Relaxed structures from a DFT study of HfF4 adsorbed on α-cristobalite SiO2(101) with 4.9 single silanols per nm²

They can include metastable forms and reference structures, such as a clean host or a free molecule. Learned potentials proposed many of the starting structures, and made any amorphous part.

A slab (F4H16HfO64Si32), relaxed in r2SCAN+rVV10 with the first 40 atoms held:
117
Lattice="12.8567 0 0 -2.0524 12.6918 0 0 0 29" pbc="T T F"
H 7.08 2.814 5
H 3.353 5.987 5
H -0.375 9.16 5
H 8.755 12.333 5
H 1.73 0.184 5.474
H 10.859 3.357 5.474
H 7.132 6.53 5.474
H 3.405 9.703 5.474
O 5.86 1.102 6.332
O 2.133 4.275 6.332
O 11.262 7.448 6.332
O 7.535 10.621 6.332
Si 6.589 2.542 6.355
Si 2.862 5.715 6.355
Si -0.866 8.888 6.355
Si 8.264 12.061 6.355
Si 2.254 0.294 6.843
O 9.267 0.518 6.773
Si 11.383 3.467 6.843
O 5.539 3.691 6.773
Si 7.656 6.64 6.843
O 1.812 6.864 6.773
Si 3.929 9.813 6.843
O 10.941 10.037 6.773
O 0 2.816 6.898
O 9.129 5.989 6.898
O 5.402 9.162 6.898
O 1.675 12.335 6.898
Si 5.232 0.017 7.345
O 2.383 1.84 7.29
Si 1.505 3.19 7.345
O 11.512 5.013 7.29
Si 10.634 6.363 7.345
O 7.785 8.186 7.29
Si 6.907 9.536 7.345
O 4.058 11.358 7.29
O 7.806 2.577 7.414
O 4.078 5.75 7.414
O 0.351 8.923 7.414
O 9.48 12.096 7.414
Si 1.65 8.066 7.848
Si 10.783 11.24 7.848
Si 9.104 1.716 7.852
O 10.405 2.673 7.863
Si 5.377 4.89 7.851
O 6.676 5.852 7.865
O 2.956 9.017 7.865
O -0.774 12.195 7.863
O 5.267 0.671 8.816
O 1.508 3.837 8.823
O 10.632 6.999 8.831
O 6.934 10.167 8.831
O 8.905 1.108 9.334
O 5.186 4.307 9.345
O 1.447 7.505 9.348
O 10.622 10.65 9.345
O 1.812 11.673 10.232
Si 4.617 0.416 10.265
O 0.094 2.196 10.293
Si 0.877 3.612 10.292
O 9.224 5.339 10.299
Si 10.017 6.745 10.3
O 5.491 8.521 10.28
Si 6.281 9.939 10.28
O 3.587 1.604 10.614
O -0.125 4.826 10.649
O 5.269 11.135 10.64
O 8.998 7.956 10.673
Si 9.435 1.316 10.853
Si 5.7 4.476 10.872
Si 1.957 7.697 10.869
Si -1.709 10.892 10.858
O 10.9 0.67 11.038
O 7.171 3.861 11.069
O 3.426 7.041 11.051
O -0.248 10.257 11.108
O 9.573 2.883 11.19
O 5.819 6.055 11.241
O -1.596 12.455 11.213
Si 4.964 7.398 11.312
O 2.142 9.257 11.262
O 5.786 0.44 11.38
Si 12.42 1.106 11.373
O 2.075 3.627 11.376
Si 8.716 4.234 11.384
O 11.195 6.797 11.398
O 7.45 9.927 11.403
Si 1.297 10.636 11.371
Si 8.817 9.15 11.737
O 8.397 0.554 11.837
Si 3.365 2.736 11.759
O 4.658 3.711 11.836
Si -0.338 5.948 11.807
O 10.093 10.12 11.824
Si 5.05 12.284 11.777
O 0.932 6.951 11.854
O 5.194 8.039 12.844
O 1.503 11.314 12.835
O 12.496 1.693 12.875
O 8.998 4.763 12.88
H 4.73 8.88 12.976
H 0.499 1.923 13.244
O 3.01 2.04 13.179
H 2.401 11.313 13.194
O 4.67 11.594 13.191
O -0.507 5.314 13.277
H 8.303 5.282 13.324
O 8.559 8.54 13.258
H 3.354 1.159 13.359
H 11.514 4.88 13.479
H 5.348 11.13 13.718
H 9.336 8.412 13.816
F 7.028 6.233 13.854
F 6.293 9.893 14.377
Hf 6.713 7.988 14.649
F 5.296 7.58 15.825
F 8.177 8.057 15.859

A slab (F4H16HfO64Si32), relaxed in r2SCAN+rVV10 with the first 40 atoms held:
117
Lattice="12.8567 0 0 -2.0524 12.6918 0 0 0 29" pbc="T T F"
H 7.08 2.814 5
H 3.353 5.987 5
H -0.375 9.16 5
H 8.755 12.333 5
H 1.73 0.184 5.474
H 10.859 3.357 5.474
H 7.132 6.53 5.474
H 3.405 9.703 5.474
O 5.86 1.102 6.332
O 2.133 4.275 6.332
O 11.262 7.448 6.332
O 7.535 10.621 6.332
Si 6.589 2.542 6.355
Si 2.862 5.715 6.355
Si -0.866 8.888 6.355
Si 8.264 12.061 6.355
Si 2.254 0.294 6.843
O 9.267 0.518 6.773
Si 11.383 3.467 6.843
O 5.539 3.691 6.773
Si 7.656 6.64 6.843
O 1.812 6.864 6.773
Si 3.929 9.813 6.843
O 10.941 10.037 6.773
O 0 2.816 6.898
O 9.129 5.989 6.898
O 5.402 9.162 6.898
O 1.675 12.335 6.898
Si 5.232 0.017 7.345
O 2.383 1.84 7.29
Si 1.505 3.19 7.345
O 11.512 5.013 7.29
Si 10.634 6.363 7.345
O 7.785 8.186 7.29
Si 6.907 9.536 7.345
O 4.058 11.358 7.29
O 7.806 2.577 7.414
O 4.078 5.75 7.414
O 0.351 8.923 7.414
O 9.48 12.096 7.414
Si 9.105 1.72 7.848
Si 5.381 4.893 7.848
O 10.411 2.671 7.865
O 6.681 5.849 7.863
Si 1.649 8.062 7.852
O 2.951 9.019 7.863
Si 10.779 11.236 7.851
O -0.778 12.198 7.865
O 5.232 0.654 8.83
O 1.533 3.823 8.831
O 10.664 7.016 8.817
O 6.909 10.183 8.823
O 8.901 1.155 9.346
O 5.219 4.303 9.344
O 1.453 7.455 9.334
O 10.589 10.652 9.344
O 9.263 5.331 10.239
Si 4.616 0.401 10.299
O 0.085 2.178 10.276
Si 0.879 3.595 10.279
Si 10.018 6.765 10.269
O 5.497 8.543 10.294
Si 6.278 9.96 10.292
O 1.772 11.686 10.297
O -0.131 4.792 10.639
O 8.991 7.954 10.624
O 5.274 11.172 10.649
O 3.595 1.611 10.67
Si 9.413 1.349 10.867
Si 5.746 4.545 10.857
Si 1.983 7.664 10.853
Si 11.105 10.825 10.87
O 10.882 0.693 11.048
O 3.448 7.018 11.041
O 7.206 3.908 11.108
O -0.281 10.208 11.067
O 5.86 6.108 11.211
O 2.121 9.231 11.191
O -1.631 12.406 11.235
Si 12.419 1.054 11.308
O 9.598 2.91 11.255
O 5.793 0.454 11.398
O 2.046 3.579 11.403
Si 8.751 4.287 11.373
O 11.189 6.787 11.382
Si 4.969 7.452 11.375
O 7.477 9.979 11.374
Si 1.263 10.582 11.382
Si 3.414 2.804 11.735
O 4.689 3.774 11.823
Si -0.35 5.94 11.777
O 0.944 6.902 11.837
Si 8.768 9.092 11.762
O 10.063 10.064 11.836
Si 5.063 12.296 11.807
O 8.387 0.604 11.853
O -0.207 1.694 12.84
O 8.957 4.953 12.841
O 5.05 8.037 12.877
O 1.544 11.112 12.878
H 12.187 2.536 12.972
H 9.856 4.955 13.196
O -0.727 5.25 13.193
H 5.913 8.263 13.243
O 8.407 8.411 13.188
O 3.157 2.191 13.256
H 0.847 11.63 13.322
O 4.894 11.664 13.278
H 8.804 7.565 13.412
H 4.059 11.23 13.48
H -0.047 4.786 13.717
H 3.934 2.065 13.815
F -0.432 12.575 13.852
F 0.896 3.546 14.373
Hf 1.311 1.641 14.645
F -0.108 1.238 15.822
F 2.773 1.705 15.857

A slab (F4H16HfO64Si32), relaxed in r2SCAN+rVV10 with the first 40 atoms held:
117
Lattice="12.8567 0 0 -2.0524 12.6918 0 0 0 29" pbc="T T F"
H 7.08 2.814 5
H 3.353 5.987 5
H -0.375 9.16 5
H 8.755 12.333 5
H 1.73 0.184 5.474
H 10.859 3.357 5.474
H 7.132 6.53 5.474
H 3.405 9.703 5.474
O 5.86 1.102 6.332
O 2.133 4.275 6.332
O 11.262 7.448 6.332
O 7.535 10.621 6.332
Si 6.589 2.542 6.355
Si 2.862 5.715 6.355
Si -0.866 8.888 6.355
Si 8.264 12.061 6.355
Si 2.254 0.294 6.843
O 9.267 0.518 6.773
Si 11.383 3.467 6.843
O 5.539 3.691 6.773
Si 7.656 6.64 6.843
O 1.812 6.864 6.773
Si 3.929 9.813 6.843
O 10.941 10.037 6.773
O 0 2.816 6.898
O 9.129 5.989 6.898
O 5.402 9.162 6.898
O 1.675 12.335 6.898
Si 5.232 0.017 7.345
O 2.383 1.84 7.29
Si 1.505 3.19 7.345
O 11.512 5.013 7.29
Si 10.634 6.363 7.345
O 7.785 8.186 7.29
Si 6.907 9.536 7.345
O 4.058 11.358 7.29
O 7.806 2.577 7.414
O 4.078 5.75 7.414
O 0.351 8.923 7.414
O 9.48 12.096 7.414
Si 5.376 4.889 7.848
Si 1.65 8.066 7.845
Si 9.104 1.718 7.854
O 10.406 2.674 7.862
O 6.676 5.85 7.866
O 2.957 9.016 7.866
Si 10.784 11.24 7.85
O -0.774 12.196 7.863
O 5.267 0.68 8.811
O 1.51 3.841 8.821
O 10.66 6.992 8.833
O 6.909 10.148 8.842
O 8.912 1.13 9.344
O 5.167 4.294 9.334
O 1.447 7.488 9.337
O 10.626 10.656 9.35
O 1.829 11.675 10.226
Si 4.621 0.424 10.261
O 0.096 2.189 10.274
Si 0.874 3.607 10.286
O 9.211 5.338 10.268
Si 10.023 6.733 10.289
Si 6.291 9.95 10.315
O 5.527 8.52 10.378
O 3.576 1.602 10.608
O -0.134 4.816 10.646
O 9.019 7.961 10.64
O 5.288 11.151 10.671
Si 9.432 1.343 10.867
Si 5.687 4.464 10.856
Si 1.951 7.693 10.856
Si -1.7 10.894 10.865
O 7.158 3.843 11.04
O 10.898 0.699 11.058
O 3.413 7.021 11.059
O -0.234 10.273 11.108
O 9.57 2.911 11.219
O 5.816 6.04 11.225
O 2.143 9.25 11.234
O -1.606 12.456 11.228
O 5.79 0.468 11.371
Si 12.424 1.116 11.375
O 2.066 3.624 11.376
Si 8.689 4.254 11.368
O 11.172 6.76 11.422
Si 4.948 7.38 11.352
O 7.496 9.959 11.401
Si 1.317 10.637 11.366
Si 8.837 9.143 11.718
O 8.392 0.587 11.846
Si 3.356 2.731 11.754
O 4.651 3.704 11.832
Si -0.336 5.935 11.808
O 0.915 6.961 11.842
O 10.117 10.1 11.83
Si 5.047 12.311 11.794
O 8.925 4.849 12.848
O 1.546 11.3 12.831
O 12.533 1.735 12.864
O 5.105 7.951 12.908
H 0.554 1.891 13.231
O 2.995 2.037 13.174
O 8.566 8.431 13.206
H 2.455 11.305 13.167
O 4.655 11.667 13.222
O -0.448 5.305 13.285
H 8.2 5.287 13.331
H 3.392 1.187 13.388
H 9.218 7.751 13.43
H 11.674 4.715 13.478
H 4.321 7.866 13.468
H 5.325 11.12 13.674
F 7.112 6.324 14.071
F 6.538 10.05 14.171
Hf 6.741 8.166 14.644
F 5.087 7.925 15.562
F 7.958 8.252 16.083

A slab (F4H16HfO64Si32), relaxed in r2SCAN+rVV10 with the first 40 atoms held:
117
Lattice="12.8567 0 0 -2.0524 12.6918 0 0 0 29" pbc="T T F"
H 7.08 2.814 5
H 3.353 5.987 5
H -0.375 9.16 5
H 8.755 12.333 5
H 1.73 0.184 5.474
H 10.859 3.357 5.474
H 7.132 6.53 5.474
H 3.405 9.703 5.474
O 5.86 1.102 6.332
O 2.133 4.275 6.332
O 11.262 7.448 6.332
O 7.535 10.621 6.332
Si 6.589 2.542 6.355
Si 2.862 5.715 6.355
Si -0.866 8.888 6.355
Si 8.264 12.061 6.355
Si 2.254 0.294 6.843
O 9.267 0.518 6.773
Si 11.383 3.467 6.843
O 5.539 3.691 6.773
Si 7.656 6.64 6.843
O 1.812 6.864 6.773
Si 3.929 9.813 6.843
O 10.941 10.037 6.773
O 0 2.816 6.898
O 9.129 5.989 6.898
O 5.402 9.162 6.898
O 1.675 12.335 6.898
Si 5.232 0.017 7.345
O 2.383 1.84 7.29
Si 1.505 3.19 7.345
O 11.512 5.013 7.29
Si 10.634 6.363 7.345
O 7.785 8.186 7.29
Si 6.907 9.536 7.345
O 4.058 11.358 7.29
O 7.806 2.577 7.414
O 4.078 5.75 7.414
O 0.351 8.923 7.414
O 9.48 12.096 7.414
Si 5.378 4.89 7.849
Si 1.652 8.066 7.85
Si 9.108 1.72 7.85
O 10.407 2.679 7.861
O 6.676 5.852 7.864
O 2.954 9.021 7.865
Si 10.776 11.236 7.853
O -0.775 12.188 7.864
O 5.255 0.638 8.835
O 1.522 3.834 8.825
O 10.66 7.02 8.817
O 6.897 10.193 8.816
O 8.941 1.143 9.346
O 5.195 4.295 9.34
O 1.487 7.483 9.35
O 10.547 10.657 9.344
O 9.184 5.382 10.227
Si 4.595 0.435 10.291
O 0.107 2.172 10.273
Si 0.872 3.599 10.28
Si 9.985 6.787 10.258
O 5.479 8.587 10.322
Si 6.259 10.014 10.28
O 1.705 11.739 10.295
O 3.604 1.673 10.6
O -0.145 4.809 10.619
O 8.972 8 10.589
O 5.248 11.215 10.626
Si 9.43 1.39 10.873
Si 5.689 4.516 10.865
Si 1.938 7.717 10.885
Si 11.061 10.851 10.868
O -0.328 10.207 11.035
O 10.89 0.759 11.133
O 7.161 3.917 11.117
O 9.569 2.965 11.202
O 5.81 6.102 11.177
O 3.419 7.125 11.174
O -1.653 12.414 11.242
Si 4.974 7.456 11.348
O 2.058 9.283 11.252
O 5.745 0.444 11.426
Si 12.441 1.11 11.391
O 2.043 3.643 11.396
Si 8.705 4.316 11.357
O 11.146 6.794 11.384
O 7.455 10.035 11.359
Si 1.19 10.642 11.369
Si 8.732 9.123 11.733
O 8.355 0.669 11.829
Si 3.364 2.783 11.757
O 4.639 3.777 11.842
Si -0.386 5.942 11.753
O 0.886 6.943 11.834
Si 5.057 12.337 11.799
O 10.036 10.07 11.855
O 8.914 4.982 12.826
O 1.368 11.293 12.847
O -0.187 1.748 12.867
O 5.265 8.019 12.894
H 6.212 8.176 13.102
O 8.256 8.4 13.118
H 0.716 1.716 13.208
O 3.011 2.066 13.172
H 9.806 4.922 13.195
O -0.747 5.268 13.187
O 4.978 11.678 13.264
H 3.505 1.276 13.418
H 8.693 7.59 13.401
H -0.212 4.534 13.501
H 1.78 10.727 13.512
H 4.281 11.044 13.473
F 3.362 6.325 14.07
F 3.257 9.608 14.105
Hf 3.998 7.947 14.822
F 5.757 7.944 15.534
F 3.006 7.956 16.432

A slab (H16O64Si32), relaxed in r2SCAN+rVV10 with the first 40 atoms held:
112
Lattice="12.8567 0 0 -2.0524 12.6918 0 0 0 25" pbc="T T F"
H 7.08 2.814 5
H 3.353 5.987 5
H -0.375 9.16 5
H 8.755 12.333 5
H 1.73 0.184 5.474
H 10.859 3.357 5.474
H 7.132 6.53 5.474
H 3.405 9.703 5.474
O 5.86 1.102 6.332
O 2.133 4.275 6.332
O 11.262 7.448 6.332
O 7.535 10.621 6.332
Si 6.589 2.542 6.355
Si 2.862 5.715 6.355
Si -0.866 8.888 6.355
Si 8.264 12.061 6.355
Si 2.254 0.294 6.843
O 9.267 0.518 6.773
Si 11.383 3.467 6.843
O 5.539 3.691 6.773
Si 7.656 6.64 6.843
O 1.812 6.864 6.773
Si 3.929 9.813 6.843
O 10.941 10.037 6.773
O 0 2.816 6.898
O 9.129 5.989 6.898
O 5.402 9.162 6.898
O 1.675 12.335 6.898
Si 5.232 0.017 7.345
O 2.383 1.84 7.29
Si 1.505 3.19 7.345
O 11.512 5.013 7.29
Si 10.634 6.363 7.345
O 7.785 8.186 7.29
Si 6.907 9.536 7.345
O 4.058 11.358 7.29
O 7.806 2.577 7.414
O 4.078 5.75 7.414
O 0.351 8.923 7.414
O 9.48 12.096 7.414
Si 9.102 1.719 7.847
Si 5.379 4.893 7.847
O 10.409 2.671 7.865
O 6.681 5.848 7.864
Si 1.651 8.066 7.852
O 2.954 9.02 7.865
Si 10.776 11.238 7.854
O -0.774 12.19 7.865
O 5.266 0.642 8.83
O 1.542 3.796 8.844
O 10.682 7 8.826
O 6.92 10.178 8.825
O 8.87 1.155 9.339
O 5.193 4.307 9.34
O 1.46 7.498 9.354
O 10.556 10.677 9.353
O 9.274 5.275 10.205
Si 4.63 0.391 10.287
O 0.137 2.105 10.298
Si 0.921 3.518 10.304
Si 10.033 6.704 10.268
O 5.516 8.506 10.269
Si 6.292 9.927 10.289
O 1.769 11.679 10.275
O 3.616 1.604 10.623
O 8.996 7.88 10.635
O -0.11 4.716 10.656
O 5.277 11.123 10.664
Si 9.426 1.314 10.849
Si 5.724 4.52 10.853
Si 1.979 7.691 10.877
Si 11.074 10.821 10.881
O 10.887 0.647 10.955
O -0.302 10.196 11.011
O 7.191 3.877 11.053
O 3.445 7.054 11.072
O 5.848 6.082 11.229
O 9.588 2.873 11.268
Si 8.732 4.242 11.333
O 2.08 9.246 11.296
O -1.668 12.366 11.35
O 5.795 0.403 11.403
Si 12.394 1.05 11.381
O 2.08 3.532 11.434
O 11.197 6.688 11.395
Si 4.983 7.442 11.372
O 7.486 9.921 11.377
Si 1.219 10.609 11.366
O 8.4 0.569 11.842
Si 3.443 2.728 11.775
O 4.692 3.753 11.832
Si -0.309 5.88 11.757
O 0.945 6.89 11.839
Si 8.774 9.027 11.761
O 10.068 9.992 11.839
Si 5.078 12.264 11.804
O 8.899 4.947 12.799
O 12.494 1.656 12.879
O 5.101 8.056 12.866
O 1.421 11.199 12.866
H 12.406 2.603 13.019
H 1.102 12.087 13.061
O 3.296 1.988 13.217
H 9.752 4.826 13.229
O -0.542 5.135 13.198
H 5.979 8.272 13.199
O 8.427 8.32 13.185
H 8.66 7.39 13.274
O 4.936 11.643 13.288
H 4.17 11.088 13.459
H 3.988 2.156 13.86
H -0.05 5.466 13.953
